Relaxed structures: FrFeF6

In FrFeF6, every Fr atom was replaced by K, Rb or Cs. Each began in the structure of FrFeF6, and the atoms and the lattice relaxed within its symmetry.

FrFeF6 (R-3m), spin-polarized, relaxed in PBEsol (our DFT code):
{"group": "R-3m", "cell": {"a": 7.945, "c": 7.933}, "sites": [["F", "18h", 0.1037, 0.2073, 0.6287], ["Fe", "3b", 0, 0, 0.5], ["Fr", "3a", 0, 0, 0]]}

FrFeF6 (R-3m), spin-polarized, relaxed in r2SCAN (our DFT code):
{"group": "R-3m", "cell": {"a": 7.927, "c": 7.981}, "sites": [["F", "18h", 0.1038, 0.2076, 0.6276], ["Fe", "3b", 0, 0, 0.5], ["Fr", "3a", 0, 0, 0]]}

FrFeF6 (R-3m), spin-polarized, relaxed in LDA (VASP):
{"group": "R-3m", "cell": {"a": 7.579, "c": 7.573}, "sites": [["F", "18h", 0.1083, 0.2166, 0.6347], ["Fe", "3b", 0, 0, 0.5], ["Fr", "3a", 0, 0, 0]]}

FrFeF6 (R-3m), spin-polarized, relaxed in B3LYP (our DFT code):
{"group": "R-3m", "cell": {"a": 8.125, "c": 8.284}, "sites": [["F", "18h", 0.1015, 0.203, 0.6232], ["Fe", "3b", 0, 0, 0.5], ["Fr", "3a", 0, 0, 0]]}

KFeF6 (R-3m), spin-polarized, relaxed in PBEsol (our DFT code):
{"group": "R-3m", "cell": {"a": 7.464, "c": 7.125}, "sites": [["F", "18h", 0.11, 0.22, 0.6441], ["Fe", "3b", 0, 0, 0.5], ["K", "3a", 0, 0, 0]]}

KFeF6 (R-3m), spin-polarized, relaxed in r2SCAN (our DFT code):
{"group": "R-3m", "cell": {"a": 7.368, "c": 7.062}, "sites": [["F", "18h", 0.111, 0.5555, 0.3118], ["Fe", "3b", 0, 0, 0.5], ["K", "3a", 0, 0, 0]]}

KFeF6 (R-3m), spin-polarized, relaxed in r2SCAN+rVV10 (our DFT code):
{"group": "R-3m", "cell": {"a": 7.271, "c": 6.959}, "sites": [["F", "18h", 0.1082, 0.5541, 0.3138], ["Fe", "3b", 0, 0, 0.5], ["K", "3a", 0, 0, 0]]}

KFeF6 (R-3m), spin-polarized, relaxed in B3LYP (our DFT code):
{"group": "R-3m", "cell": {"a": 7.558, "c": 7.335}, "sites": [["F", "18h", 0.1086, 0.2173, 0.64], ["Fe", "3b", 0, 0, 0.5], ["K", "3a", 0, 0, 0]]}

RbFeF6 (R-3m), spin-polarized, relaxed in HSE06 (our DFT code):
{"group": "R-3m", "cell": {"a": 7.703, "c": 7.613}, "sites": [["F", "18h", 0.106, 0.2121, 0.6335], ["Fe", "3b", 0, 0, 0.5], ["Rb", "3a", 0, 0, 0]]}

RbFeF6 (R-3m), spin-polarized, relaxed in r2SCAN+rVV10 (our DFT code):
{"group": "R-3m", "cell": {"a": 7.443, "c": 7.265}, "sites": [["F", "18h", 0.1102, 0.2203, 0.6405], ["Fe", "3b", 0, 0, 0.5], ["Rb", "3a", 0, 0, 0]]}

RbFeF6 (R-3m), spin-polarized, relaxed in B3LYP (our DFT code):
{"group": "R-3m", "cell": {"a": 7.741, "c": 7.678}, "sites": [["F", "18h", 0.1063, 0.2126, 0.6334], ["Fe", "3b", 0, 0, 0.5], ["Rb", "3a", 0, 0, 0]]}

CsFeF6 (R-3m), spin-polarized, relaxed in HSE06 (our DFT code):
{"group": "R-3m", "cell": {"a": 7.961, "c": 8.013}, "sites": [["Cs", "3a", 0, 0, 0], ["F", "18h", 0.1028, 0.2055, 0.6266], ["Fe", "3b", 0, 0, 0.5]]}

CsFeF6 (R-3m), spin-polarized, relaxed in PBEsol (our DFT code):
{"group": "R-3m", "cell": {"a": 7.847, "c": 7.77}, "sites": [["Cs", "3a", 0, 0, 0], ["F", "18h", 0.1049, 0.2099, 0.6315], ["Fe", "3b", 0, 0, 0.5]]}

CsFeF6 (R-3m), spin-polarized, relaxed in r2SCAN (our DFT code):
{"group": "R-3m", "cell": {"a": 7.825, "c": 7.808}, "sites": [["Cs", "3a", 0, 0, 0], ["F", "18h", 0.1051, 0.2101, 0.6305], ["Fe", "3b", 0, 0, 0.5]]}

CsFeF6 (R-3m), spin-polarized, relaxed in LDA (VASP):
{"group": "R-3m", "cell": {"a": 7.496, "c": 7.431}, "sites": [["Cs", "3a", 0, 0, 0], ["F", "18h", 0.1094, 0.2188, 0.6372], ["Fe", "3b", 0, 0, 0.5]]}

CsFeF6 (R-3m), spin-polarized, relaxed in r2SCAN+rVV10 (our DFT code):
{"group": "R-3m", "cell": {"a": 7.698, "c": 7.671}, "sites": [["Cs", "3a", 0, 0, 0], ["F", "18h", 0.1067, 0.2134, 0.6327], ["Fe", "3b", 0, 0, 0.5]]}

CsFeF6 (R-3m), spin-polarized, relaxed in B3LYP (our DFT code):
{"group": "R-3m", "cell": {"a": 8.019, "c": 8.112}, "sites": [["Cs", "3a", 0, 0, 0], ["F", "18h", 0.1028, 0.2055, 0.626], ["Fe", "3b", 0, 0, 0.5]]}

CsFeF6 (R-3m), held on the lattice of FrFeF6, spin-polarized, relaxed in HSE06 (our DFT code):
{"group": "R-3m", "cell": {"a": 8.079, "c": 8.176}, "sites": [["Cs", "3a", 0, 0, 0], ["F", "18h", 0.1013, 0.2027, 0.6241], ["Fe", "3b", 0, 0, 0.5]]}

CsFeF6 (R-3m), held on the lattice of FrFeF6, spin-polarized, relaxed in PBEsol (our DFT code):
{"group": "R-3m", "cell": {"a": 7.945, "c": 7.932}, "sites": [["Cs", "3a", 0, 0, 0], ["F", "18h", 0.1037, 0.2074, 0.6289], ["Fe", "3b", 0, 0, 0.5]]}

CsFeF6 (R-3m), held on the lattice of FrFeF6, spin-polarized, relaxed in r2SCAN (our DFT code):
{"group": "R-3m", "cell": {"a": 7.926, "c": 7.988}, "sites": [["Cs", "3a", 0, 0, 0], ["F", "18h", 0.1038, 0.2076, 0.6277], ["Fe", "3b", 0, 0, 0.5]]}

CsFeF6 (R-3m), held on the lattice of FrFeF6, spin-polarized, relaxed in r2SCAN+rVV10 (our DFT code):
{"group": "R-3m", "cell": {"a": 7.798, "c": 7.857}, "sites": [["Cs", "3a", 0, 0, 0], ["F", "18h", 0.1054, 0.2108, 0.6298], ["Fe", "3b", 0, 0, 0.5]]}

CsFeF6 (R-3m), held on the lattice of FrFeF6, spin-polarized, relaxed in B3LYP (our DFT code):
{"group": "R-3m", "cell": {"a": 8.138, "c": 8.287}, "sites": [["Cs", "3a", 0, 0, 0], ["F", "18h", 0.1013, 0.2027, 0.6234], ["Fe", "3b", 0, 0, 0.5]]}
